Relaxed structures: ScV on amorphous Al2O3

The learned potential PET-MAD made the oxide and the electrode by melting and quenching. DFT then relaxed the atoms toward forces of 0.1 eV/Å.

A periodic stack of oxide and electrode (Al58O87Sc32V31), relaxed in r2SCAN:
208
Lattice="10.5 0 0 0 10.5 0 0 0 27.2231" pbc="T T T"
O 0.522 6.715 0.281
O 6.125 6.708 0.277
Al 1.238 2.963 0.404
O 8.738 5.822 0.391
Al 4.413 1.297 0.537
O 2.998 2.401 0.46
O 8.564 8.364 0.518
Al 8.075 10.148 0.457
O 10.324 3.965 0.957
Al 4.809 5.767 1.013
O 1.639 9.511 0.991
Al 7.117 7.754 1.307
O 0.422 1.5 1.383
O 3.188 6.338 1.399
O 6.549 9.377 1.446
Al 10.157 5.623 1.586
Al 9.005 2.301 1.819
O 8.211 0.659 1.92
O 5.434 1.411 1.978
O 7.486 3.424 2.35
O 5.479 5.078 2.455
Al 6.579 0.124 2.699
O 0.829 6.179 2.833
Al 1.819 9.588 2.771
O 7.099 7.063 2.936
Al 7.358 5.134 2.987
Al 2.496 6.53 3.012
O 2.437 0.66 3.057
Al 6.07 2.632 3.123
O 9.079 5.444 3.059
Al 0.779 1.258 3.292
O 9.888 2.463 3.422
O 0.181 9.991 3.44
O 2.519 8.173 3.702
O 5.811 9.52 4.022
O 6.874 1.357 4.095
O 3.068 5.296 4.12
O 4.787 3.253 4.216
Al 4.884 5.068 4.163
Al 10.206 6.088 4.24
Al 6.393 7.86 4.343
O 6.774 4.796 4.655
O 5.093 6.728 4.847
O 9.983 7.603 4.965
Al 10.247 9.304 5.01
O 0.955 1.72 5.142
Al 10.203 2.984 5.103
O 0.391 4.671 5.153
Al 5.029 10.204 5.537
Al 7.764 1.09 5.599
Al 2.508 8.238 5.572
O 3.792 0.972 5.715
Al 2.111 5.013 5.656
Al 4.307 2.672 5.83
O 1.367 9.559 5.844
O 8.831 10.127 5.777
O 8.529 2.768 5.904
O 6.789 8.07 6.114
Al 7.149 3.995 6.155
O 4.115 8.786 6.176
Al 1.948 0.769 6.347
O 2.252 6.661 6.318
O 3.004 3.712 6.421
O 6.441 0.25 6.521
Al 5.18 7.358 6.555
O 5.83 2.962 6.726
Al 7.772 9.268 7.139
O 7.593 5.018 7.508
O 4.724 6.26 7.778
O 8.72 7.986 8.127
Sc 6.023 1.439 8.427
Sc 2.312 3.025 8.451
Sc 8.908 3.533 8.47
Sc 2.782 6.297 8.521
Al 8.239 6.3 8.745
Sc 0.047 0.905 8.924
Sc 5.685 4.906 9.067
Sc 0.108 7.868 9.295
Sc 3.071 0.117 9.558
V 0.498 4.851 9.928
Sc 7.821 8.908 10.009
V 8.075 1.353 10.261
V 4.285 2.513 10.652
V 2.866 4.428 10.774
V 9.822 2.769 10.946
V 8.899 5.2 10.965
V 6.862 3.275 11.093
V 1.823 2.073 11.236
Sc 4.579 7.628 11.225
V 1.716 6.447 11.302
V 7.062 6.312 11.431
Sc 5.79 0.242 11.494
Sc 10.097 0.013 11.633
Sc 1.768 8.953 11.829
V 5.082 4.854 11.943
V 9.947 7.271 11.873
Sc 0.362 4.439 12.972
Sc 3.404 0.476 13.152
V 3.295 3.349 13.174
V 7.389 4.468 13.221
Sc 7.828 8.957 13.172
Sc 8.317 1.728 13.271
V 3.13 5.97 13.423
V 5.541 2.557 13.472
V 5.823 6.852 13.67
V 8.437 6.418 13.928
V 0.634 6.943 13.967
V 3.317 8.186 13.992
Sc 1.025 1.767 14.312
V 5.051 4.686 14.698
Sc 10.464 9.422 14.932
Sc 5.571 9.574 15.286
V 4.135 2.112 15.577
Sc 7.324 3.174 15.844
Sc 2.313 4.564 15.751
V 4.16 7.046 15.788
V 2.837 10.042 15.781
Sc 9.875 5.279 16.043
V 6.672 5.999 16.017
V 1.699 7.504 16.012
V 8.122 7.739 15.97
Sc 8.11 0.103 16.492
V 10.077 2.214 16.707
V 2.618 1.965 16.838
V 0.442 0.75 17.455
V 2.414 9.316 17.573
Sc 4.968 4.111 17.713
Sc 4.923 0.769 18.134
Sc 10.083 8.222 18.072
Sc 6.155 8.107 18.275
Sc 2.746 6.475 18.359
Sc 8.255 5.559 18.498
Sc 7.767 2.384 18.802
Sc 0.584 3.813 18.782
O 4.047 5.102 19.386
O 6.296 3.807 19.58
O 9.492 7.231 19.931
O 6.088 1.332 20.001
O 1.477 5.465 19.989
Al 5.783 5.572 20.019
O 7.085 8.826 20.191
O 7.524 5.801 20.767
Al 3.09 5.036 20.86
Al 0.174 6.284 20.876
Al 6.476 10.33 20.917
Al 8.019 7.532 20.968
Al 4.709 7.944 20.972
Al 8.614 4.332 21.099
Al 5.865 2.936 21.169
O 3.299 6.746 21.514
O 4.782 9.76 21.471
O 5.202 4.72 21.72
O 2.589 3.713 21.795
O 7.583 3.093 21.937
O 0.723 7.497 22.04
O 9.861 5.133 22.172
O 7.396 0.341 22.256
O 4.887 2.027 22.467
O 5.776 7.521 22.47
Al 4.193 0.362 22.683
O 8.445 7.722 22.678
Al 2.231 6.999 22.945
Al 5.235 5.91 23.035
O 2.465 0.822 23.098
Al 7.774 1.75 23.124
Al 2.438 2.706 23.156
Al 10.075 7.664 23.517
O 0.819 3.169 23.692
O 2.756 8.596 23.716
Al 0.091 4.806 23.791
O 3.724 6.206 23.947
Al 6.999 7.84 23.868
O 0.002 9.424 23.89
O 0.976 6.277 24.09
Al 1.684 9.983 24.064
O 9.19 1.332 24.185
O 4.856 0.332 24.35
Al 5.048 2.114 24.388
O 6.479 6.048 24.374
O 6.787 2.335 24.482
O 3.534 3.054 24.572
O 7.487 9.416 24.649
Al 3.854 7.696 24.832
Al 9.105 10.111 24.807
Al 10.264 2.501 24.94
O 9.237 7.375 25.083
O 5.428 8.281 25.143
O 9.637 4.161 25.203
Al 5.866 9.95 25.548
O 1.782 10.171 25.809
Al 6.207 5.58 26.045
O 0.758 1.97 26.218
Al 6.976 2.337 26.317
Al 3.578 3.535 26.326
O 2.948 7.623 26.342
O 5.115 2.338 26.401
O 7.119 4.176 26.383
O 9.558 10.307 26.538
O 6.907 0.5 26.569
O 4.583 5.002 26.644
O 2.05 4.471 26.734
Al 8.851 4.204 26.844
Al 9.486 7.233 26.76
Al 2.817 9.304 26.941
O 4.323 10.181 27.016
Al 0.64 0.361 27.148
Al 2.134 6.203 27.093
O 8.562 2.462 27.21

A periodic stack of oxide and electrode (Al58O87Sc32V31), relaxed in r2SCAN:
208
Lattice="10.5 0 0 0 10.5 0 0 0 26.6151" pbc="T T T"
O 6.913 2.457 0.283
O 2.328 1.782 0.411
O 6.371 7.35 0.407
O 1.996 9.893 0.354
Al 1.968 8.012 0.534
Al 8.005 1.088 0.645
O 3.816 8.055 0.698
Al 0.137 10.023 0.734
O 0.12 3.258 0.955
O 4.913 3.626 1.115
Al 6.754 4.177 1.144
Al 1.277 4.732 1.256
O 1.988 6.428 1.383
O 0.398 8.374 1.509
Al 2.366 0.685 1.843
Al 7.205 7.244 2.014
O 10.258 5.334 2.083
O 0.647 0.466 2.31
O 8.398 0.741 2.281
Al 9.542 3.729 2.266
O 6.405 5.619 2.299
Al 4.38 8.431 2.321
Al 10.127 7.061 2.399
O 7.812 3.723 2.499
Al 3.91 3.441 2.59
O 2.464 4.438 2.675
O 6.097 8.589 2.808
O 3.542 9.924 2.776
O 3.34 1.819 3.015
Al 2.439 6.19 3.067
O 8.583 7.295 3.24
Al 9.761 0.987 3.344
O 3.931 7.051 3.409
O 9.954 2.788 3.707
Al 6.682 4.583 3.798
O 1 6.756 3.909
O 4.914 3.966 3.998
Al 3.921 0.566 4.134
Al 6.326 9.463 4.359
O 5.76 0.695 4.568
O 9.477 0.337 4.912
O 6.588 6.143 4.852
Al 4.94 6.894 4.918
O 7.434 3.36 5.04
Al 8.177 7.029 4.959
O 9.315 5.325 5.083
Al 9.234 3.536 5.158
O 7.635 8.8 5.229
O 5.056 8.608 5.343
Al 0.219 6.369 5.428
Al 4.06 4.094 5.64
O 3.295 0.083 5.683
Al 6.479 1.996 5.743
O 9.659 7.729 5.818
O 3.927 5.852 5.9
Al 9.144 9.511 5.921
O 2.57 3.314 5.96
O 5.224 3.043 6.532
O 10.104 2.915 6.561
Al 4.605 9.701 6.775
Al 1.852 10.061 6.823
O 0.917 6.22 7.024
Al 1.337 2.918 7.144
O 7.483 1.852 7.231
O 1.932 1.227 7.595
Sc 2.84 6.731 7.628
O 3.198 8.87 7.566
O 8.755 9.387 7.694
Sc 10.36 8.045 7.899
Sc 6.737 3.85 7.989
Sc 3.852 2.206 8.052
Al 9.151 2.24 8.093
Sc 7.253 8.271 8.714
Sc 0.229 5.145 8.835
Sc 6.509 0.69 8.869
Sc 1.163 1.295 9.585
Sc 4.858 5.675 9.722
Sc 3.657 9.143 9.691
V 9.302 10.251 9.653
V 7.843 5.65 9.825
V 2.527 3.951 9.953
V 2.358 6.356 10.428
V 8.902 6.903 10.644
Sc 0.757 8.499 10.632
Sc 9.257 3.221 10.763
Sc 5.939 3.16 10.941
V 3.622 1.791 10.981
V 7.866 1.024 11.338
V 8.083 9.362 11.33
V 5.542 0.136 11.513
Sc 5.918 7.644 11.758
V 2.133 0.006 12.028
V 1.387 2.576 12.182
V 10.148 0.675 12.257
Sc 0.468 5.424 12.252
V 2.972 7.888 12.333
Sc 3.682 4.805 12.519
Sc 7.59 5.111 12.964
V 3.62 2.206 13.333
Sc 10.335 8.543 13.382
V 4.091 10.133 13.418
V 6.85 9.721 13.459
V 9.683 2.818 13.629
Sc 6.613 1.921 13.739
V 4.937 6.966 14.207
V 7.747 7.621 14.182
V 1.414 3.753 14.403
V 2.052 6.511 14.404
Sc 1.294 0.768 14.629
V 8.844 0.255 14.731
V 2.675 8.539 14.719
V 5.525 4.371 14.819
V 3.328 4.389 15.435
Sc 9.792 5.674 15.443
V 7.45 3.821 15.7
Sc 5.593 9.217 15.811
Sc 4.137 1.643 15.868
V 9.548 2.593 15.889
V 0.433 8.219 16.012
V 6.897 6.432 16.116
V 4.34 6.792 16.204
V 8.354 8.646 16.34
Sc 7.281 1.261 17.085
Sc 10.313 0.218 17.207
Sc 1.935 6.121 17.205
Sc 1.384 3.092 17.29
Sc 2.641 9.239 17.457
Sc 5.191 4.42 17.674
Sc 8.937 4.691 18.146
Al 3.138 1.149 18.616
Sc 9.894 7.627 18.554
Sc 6.342 7.967 18.584
O 8.239 8.894 18.596
O 7.516 0.947 19.317
O 2.265 10.18 19.319
O 10.037 0.702 19.527
O 2.176 2.497 19.529
Al 8.941 2.211 19.603
O 10.138 3.577 19.602
O 4.469 1.581 19.723
O 4.96 4.24 19.779
Al 8.634 10.03 19.863
O 5.585 9.545 20.036
Al 5.924 0.757 20.182
O 5.366 6.977 20.256
Al 0.849 10.235 20.312
Al 3.766 3.083 20.383
O 10.178 8.885 20.533
Al 1.101 3.49 20.555
Al 5.71 5.389 20.852
Al 8.895 6.147 20.879
O 2.501 4.515 20.977
O 7.428 4.992 21.014
Al 4.841 8.396 21.115
O 8.66 2.394 21.499
O 8.273 10.118 21.58
O 6.294 1.542 21.693
O 1.176 0.104 22.05
O 8.269 7.364 22.027
O 3.299 8.654 22.067
O 4.007 2.881 22.198
Al 8.274 3.967 22.151
O 9.768 4.997 22.205
O 0.844 2.853 22.255
Al 9.321 8.798 22.277
Al 3.381 4.509 22.503
Al 7.898 1.081 22.559
O 4.991 5.316 22.553
O 5.686 8.468 22.646
Al 1.815 9.162 22.902
Al 5.309 1.989 23.134
Al 0.587 1.37 23.211
O 0.338 8.227 23.179
Al 0.511 4.292 23.259
Al 7.136 7.82 23.356
O 4.626 0.459 23.584
O 9.467 0.816 23.642
O 2.114 5.023 23.642
Al 4.29 9.271 23.56
O 7.54 4.242 23.723
O 8.337 8.98 23.92
O 6.873 1.305 24.039
Al 5.791 5.081 24.214
O 2.647 9.605 24.378
O 6.733 6.618 24.57
O 1.524 1.585 24.706
O 5.142 3.402 24.653
O 10.238 3.683 24.741
Al 0.012 7.664 24.88
Al 8.742 4.614 25.004
Al 5.915 0.134 25.092
O 9.356 6.331 25.058
O 5.209 8.953 25.063
Al 8.944 10.283 25.097
O 4.288 6.048 25.226
Al 2.558 5.653 25.281
O 1.61 7.157 25.539
Al 2.741 0.516 25.648
O 10.185 9.142 25.742
Al 4.978 7.517 26.038
O 4.579 0.963 26.054
Al 1 2.701 26.11
O 7.386 10.365 26.104
Al 7.899 6.761 26.24
Al 5.217 2.593 26.278
O 1.942 4.343 26.254
O 7.653 4.907 26.38
O 9.665 0.879 26.502

A periodic stack of oxide and electrode (Al58O87Sc32V31), relaxed in r2SCAN:
208
Lattice="10.5 0 0 0 10.5 0 0 0 27.2841" pbc="T T T"
O 8.045 8.419 0.198
O 5.883 0.01 0.417
O 0.373 1.277 0.678
O 5.452 7.425 0.666
O 7.944 1.972 0.751
Al 6.233 5.883 0.875
Al 9.157 7.21 0.91
Al 6.401 8.873 0.908
Al 2.034 1.331 1.187
O 4.706 4.985 1.442
Al 3.207 6.063 1.351
Al 1.665 8.793 1.372
Al 9.486 1.819 1.554
O 0.196 7.777 1.717
O 7.744 6.441 1.828
Al 6.841 0.927 1.881
O 2.726 2.712 1.996
O 2.87 7.701 2.199
O 5.652 2.13 2.277
Al 4.452 3.32 2.27
O 1.926 5.254 2.349
O 1.997 10.351 2.269
O 6.684 9.641 2.537
O 8.528 0.951 2.868
O 10.247 2.811 2.912
Al 0.844 6.533 2.948
Al 2.051 3.562 3.434
O 9.826 5.806 3.389
Al 8.114 6.233 3.516
O 3.831 3.932 3.808
Al 1.872 0.241 4.058
Al 9.614 1.457 4.128
Al 9.731 4.123 4.12
O 7.869 4.591 4.145
Al 3.168 7.939 4.068
Al 6.524 9.069 4.192
O 1.358 7.496 4.318
O 4.971 8.24 4.312
O 2.167 1.917 4.528
O 7.566 7.592 4.465
O 0.163 0.107 4.608
O 0.995 4.337 4.684
O 2.812 9.554 4.925
O 3.482 6.42 5.03
Al 4.107 4.808 5.24
O 9.393 2.74 5.3
O 6.823 10.276 5.544
O 4.713 1.684 5.662
Al 7.199 4.633 5.788
O 5.641 5.465 5.756
Al 4.969 7.23 5.814
O 9.656 8.201 5.757
Al 0.734 7.42 5.968
Al 3.113 2.018 6.095
Al 6.276 1.411 6.195
Al 10.255 9.812 6.21
Al 8.102 7.506 6.318
Al 1.43 4.468 6.393
O 6.908 3.068 6.469
O 3.162 3.901 6.473
O 8.372 5.744 6.499
O 6.369 7.853 6.741
Al 2.894 9.496 6.809
O 0.744 5.975 6.911
O 9.677 0.695 7.031
O 3.888 8.057 7.015
O 1.172 8.9 6.962
Al 9.675 2.489 7.079
O 2.671 0.714 7.225
O 0.834 3.098 7.272
Al 6.87 9.548 7.413
O 6.73 0.92 7.89
Sc 9.406 5.754 8.346
Sc 7.178 3.044 8.558
Sc 5.057 7.715 8.738
Sc 8.801 0.573 8.947
Sc 4.157 4.194 9.022
V 2.525 0.535 9.318
Sc 1.076 3.159 9.357
Sc 0.633 8.749 9.405
V 8.008 8.244 9.512
Sc 5.704 0.241 9.753
V 7.125 5.878 10.288
V 3.145 1.819 10.634
Sc 1.786 5.987 10.786
V 9.491 6.795 10.897
V 0.246 1.166 10.998
Sc 9.108 3.963 10.964
V 4.844 5.902 11.138
V 9.166 9.512 11.158
Sc 3.563 8.809 11.257
Sc 5.945 3.017 11.352
V 6.34 7.936 11.478
V 3.455 4.006 11.645
V 8.287 1.491 11.671
V 1.346 10.303 11.896
V 7.053 10.162 12.265
V 0.372 8.141 12.394
Sc 1.35 3.056 12.833
V 8.423 7.88 12.933
Sc 4.415 0.631 13.058
Sc 6.955 5.288 13.173
V 9.706 0.274 13.338
Sc 3.229 6.107 13.612
V 9.13 2.93 13.719
Sc 10.455 5.728 13.791
V 7.278 1.756 13.956
Sc 4.509 3.28 14.323
Sc 5.51 8.349 14.344
Sc 2.202 9.014 14.361
V 8.029 9.521 14.936
V 9.918 8.846 15.066
Sc 1.178 1.438 15.224
V 6.026 0.7 15.457
V 7.227 3.681 15.567
Sc 8.205 6.574 15.855
V 3.989 0.048 15.972
V 2.116 4.341 15.981
V 9.918 3.992 16.089
V 1.149 7.306 16.344
Sc 4.784 5.471 16.372
Sc 8.74 1.333 16.469
V 3.189 2.849 16.76
V 3.379 8.164 16.754
V 1.222 10.067 17.005
Sc 6.077 9.075 17.348
V 8.55 4.013 17.471
Sc 9.116 8.901 17.78
Sc 5.903 2.753 17.919
Sc 0.729 2.542 18.196
Sc 10.306 5.916 18.324
Sc 6.73 5.949 18.541
V 1.419 8.802 18.503
Sc 3.309 0.453 18.592
Sc 3.156 4.735 18.897
Al 3.726 7.731 19.394
Al 8.39 2.482 19.711
O 10.253 8.99 19.812
O 6.585 2.61 19.943
O 3.03 9.367 20.076
Al 7.587 10 20.083
O 2.919 6.319 20.19
O 9.623 6.315 20.247
Al 0.096 0.275 20.252
O 8.851 0.82 20.41
O 4.012 1.201 20.54
O 6.875 5.935 20.607
O 5.079 8.162 20.619
O 0.816 2.213 20.674
O 2.968 3.902 20.888
O 6.166 0.093 20.994
Al 2.604 2.215 21.011
Al 9.572 7.898 21.01
Al 5.643 1.772 21.105
O 8.949 3.606 21.125
Al 8.447 5.285 21.06
Al 4.486 9.818 21.099
Al 6.494 7.497 21.335
O 7.93 8.533 21.254
Al 2.553 5.46 21.715
Al 0.051 3.379 21.825
O 0.691 10.279 21.923
O 0.846 4.975 22.288
O 2.665 7.477 22.498
O 10.493 7.702 22.514
O 2.547 1.542 22.7
O 5.216 2.376 22.72
O 8.578 5.908 22.739
Al 1.416 8.74 22.676
O 4.431 9.994 22.882
O 5.893 7.187 23.005
O 3.799 5.241 23.082
Al 1.037 0.885 23.336
O 10.469 2.444 23.331
Al 4.112 6.96 23.348
Al 10.434 6.141 23.413
Al 4.074 1.239 23.608
Al 4.819 3.866 23.739
Al 7.132 6.117 23.8
O 6.261 4.697 24.196
O 1.554 9.698 24.168
Al 5.089 9.34 24.462
O 3.644 2.821 24.638
O 10.06 4.987 24.754
O 1.216 6.792 24.856
O 3.98 7.91 24.878
Al 10.318 3.134 25.001
O 6.684 9.15 24.998
O 4.457 0.338 25.138
O 1 1.343 25.238
O 8.027 6.747 25.211
O 9.634 9.414 25.536
Al 8.14 8.561 25.664
Al 0.697 10.047 25.708
Al 2.399 2.435 25.794
Al 2.455 7.684 25.791
O 8.776 3.319 25.863
O 1.269 3.771 26.029
Al 8.644 5.211 26.002
Al 0.905 5.549 26.141
O 5.757 2.505 26.371
Al 4.911 1.067 26.676
Al 7.29 3.043 26.802
O 1.776 9.047 26.858
O 2.418 6.325 27.027
O 3.139 1.445 27.084
O 7.202 4.836 27.101
O 9.88 5.959 27.123

A periodic stack of oxide and electrode (Al58O87Sc32V31), relaxed in r2SCAN:
208
Lattice="10.5 0 0 0 10.5 0 0 0 27.1456" pbc="T T T"
O 8.141 0.465 0.04
Al 7.582 6.947 0.22
Al 4.756 5.075 0.27
O 5.771 6.502 0.267
O 4.476 0.769 0.583
O 3.07 5.359 0.666
O 3.555 8.506 0.849
O 6.798 8.772 0.817
O 5.166 3.404 0.911
Al 1.932 7.524 1.061
Al 2.703 10.185 1.104
O 0.595 6.236 1.209
Al 0.555 2.061 1.252
Al 6.921 3.278 1.259
O 1.116 3.678 1.427
Al 5.202 8.093 1.399
Al 8.329 0.715 1.741
O 1.274 9.154 1.684
O 8.498 7.099 1.782
O 2.006 1.198 1.9
O 6.861 1.629 2.096
Al 5.232 0.896 2.211
O 9.692 1.731 2.317
O 7.346 4.577 2.271
O 8.834 9.664 2.289
Al 1.663 5.168 2.429
Al 7.546 8.404 2.504
O 5.229 9.685 2.656
O 2.503 6.828 2.782
O 5.974 7.242 2.773
Al 10.456 9.226 2.857
Al 9.506 6.199 2.991
Al 2.621 2.284 3.218
O 2.865 4.032 3.233
Al 6.612 5.649 3.438
O 4.247 1.626 3.513
O 10.312 7.668 3.636
O 0.309 5.08 3.708
Al 10.147 1.493 4.033
O 8.146 6.229 4.243
O 7.315 8.807 4.242
O 5.324 5.006 4.349
Al 5.599 9.225 4.348
O 10.486 10.272 4.255
O 1.26 2.118 4.358
Al 2.916 7.283 4.421
Al 3.781 4.455 4.714
O 8.696 1.383 5.013
O 4.144 8.468 4.998
O 5.837 0.241 5.216
O 2.625 5.724 5.301
O 1.776 8.359 5.334
Al 4.595 1.566 5.407
Al 0.92 4.96 5.449
Al 7.823 7.572 5.445
Al 0.168 7.753 5.361
O 3.518 3.003 5.699
Al 9.556 10.396 5.925
O 3.142 0.577 5.988
Al 7.203 1.151 6.001
O 9.3 8.581 6.028
Al 1.81 1.942 6.154
O 0.031 6.251 6.233
Al 2.992 9.337 6.205
O 6.008 2.389 6.333
O 0.991 3.568 6.524
O 0.479 0.703 6.674
O 8.168 0.155 7.11
Al 6.226 6.733 7.207
Sc 5.268 3.724 7.729
O 3.033 8.65 7.822
Sc 3.395 6.521 8.145
Sc 9.673 6.637 8.143
Al 0.841 3.704 8.42
O 9.801 2.689 8.472
Sc 7.641 9.126 8.464
Sc 10.392 0.793 8.667
Sc 4.515 9.146 9.269
V 1.578 8.602 9.505
V 2.826 1.226 9.618
Sc 8.345 3.268 9.65
V 6.187 6.648 9.694
V 3.23 4.172 9.757
V 9.576 8.634 10.316
V 4.914 2.561 10.387
Sc 1.2 5.915 10.412
V 5.782 4.453 10.6
V 1.784 2.409 10.848
V 4.073 6.529 10.938
Sc 6.485 0.456 10.969
V 1.244 10.281 11.003
Sc 8.616 6.042 11.154
V 6.628 8.207 11.202
V 2.965 8.682 11.469
Sc 9.255 0.588 11.801
V 3.635 4.212 12.111
V 7.454 3.05 12.212
V 0.188 8.283 12.175
Sc 3.684 0.897 12.403
Sc 0.107 3.708 12.71
V 8.131 8.474 12.795
V 5.661 2.955 13.037
Sc 6.266 5.764 13.114
Sc 2.25 6.294 13.297
Sc 4.846 8.424 13.543
V 1.967 8.885 13.828
Sc 0.764 0.862 13.967
Sc 7.046 0.387 14.105
V 2.685 3.07 14.062
Sc 9.556 6.195 14.085
V 9.519 9.19 14.451
V 4.113 4.512 14.774
Sc 7.903 3.535 14.961
V 3.281 10.449 14.981
V 1.31 4.996 15.376
V 0.242 3.084 15.765
V 0.543 7.621 15.758
Sc 7.436 7.737 15.807
Sc 5.159 2.056 15.928
V 9.19 1.046 16.017
V 2.341 1.814 16.07
Sc 3.371 7.33 16.212
V 5.371 9.528 16.24
V 1.469 9.657 16.42
Sc 5.985 5.299 16.735
V 9.596 9.337 16.992
V 6.895 10.299 17.041
Sc 9.522 5.193 17.2
Sc 2.766 4.115 17.355
Sc 3.674 0.235 18.04
Sc 0.507 1.306 18.012
Sc 7.753 2.385 17.955
Al 8.495 7.478 18.473
Sc 0.926 7.71 18.582
Sc 5.777 8.126 18.857
O 9.454 6.029 19.147
Sc 8.489 10.166 19.554
O 3.027 0.627 19.987
O 7.836 8.228 20
O 0.056 0.818 20.062
O 8.114 2.004 20.175
Al 1.484 10.25 20.341
O 1.379 8.507 20.436
O 5.235 3.012 20.792
O 10.494 3.701 20.829
Al 9.53 5.298 20.756
Al 3.801 1.891 20.894
Al 9.743 2.129 20.909
O 5.508 7.969 20.934
O 0.807 6.055 21.111
Al 6.955 2.91 21.205
O 2.824 3.352 21.23
O 7.886 4.391 21.364
Al 1.51 4.478 21.547
Al 7.069 8.495 21.561
Al 4.322 4.384 21.69
Al 1.938 7.368 21.704
O 3.223 5.868 21.805
O 7.715 10.068 21.867
O 5.672 5.525 22.099
O 1.643 0.067 22.171
O 9.071 6.276 22.223
Al 4.635 7.043 22.221
O 3.39 8.351 22.153
O 4.203 0.947 22.433
O 9.608 1.408 22.562
Al 7.409 5.695 22.624
Al 3.232 9.967 22.735
O 6.774 2.04 22.815
Al 7.995 0.759 23.096
O 7.001 7.577 23.072
O 0.897 4.652 23.204
Al 0.557 0.765 23.346
Al 10.467 6.238 23.302
O 4.545 3.654 23.355
O 1.106 7.607 23.394
Al 5.119 2.001 23.543
O 4.862 6.746 24.222
O 1.247 2.111 24.298
Al 5.244 4.979 24.343
O 7.069 5.018 24.328
O 3.154 9.495 24.428
Al 0.442 3.696 24.577
Al 6.25 7.796 24.684
O 8.03 0.478 24.828
O 9.714 5.857 24.813
O 0.589 10.21 24.752
O 9.284 3.154 24.898
Al 1.512 8.656 24.871
O 4.757 1.42 25.186
Al 8.377 4.592 25.516
O 5.675 9.366 25.472
Al 4.148 10.264 25.74
Al 1.423 1.153 25.816
O 7.675 7.933 25.793
O 4.712 4.248 25.851
Al 8.707 1.77 26.023
O 0.945 4.631 25.998
O 1.199 7.598 26.309
Al 7.324 9.678 26.266
Al -0.001 6.134 26.512
O 2.469 10.42 26.524
O 2.637 2.535 26.575
Al 4.424 2.45 26.654
O 0 1.624 26.793
O 7.713 3.118 26.797
O 8.71 5.64 26.92
Al 2.074 4.085 27.14
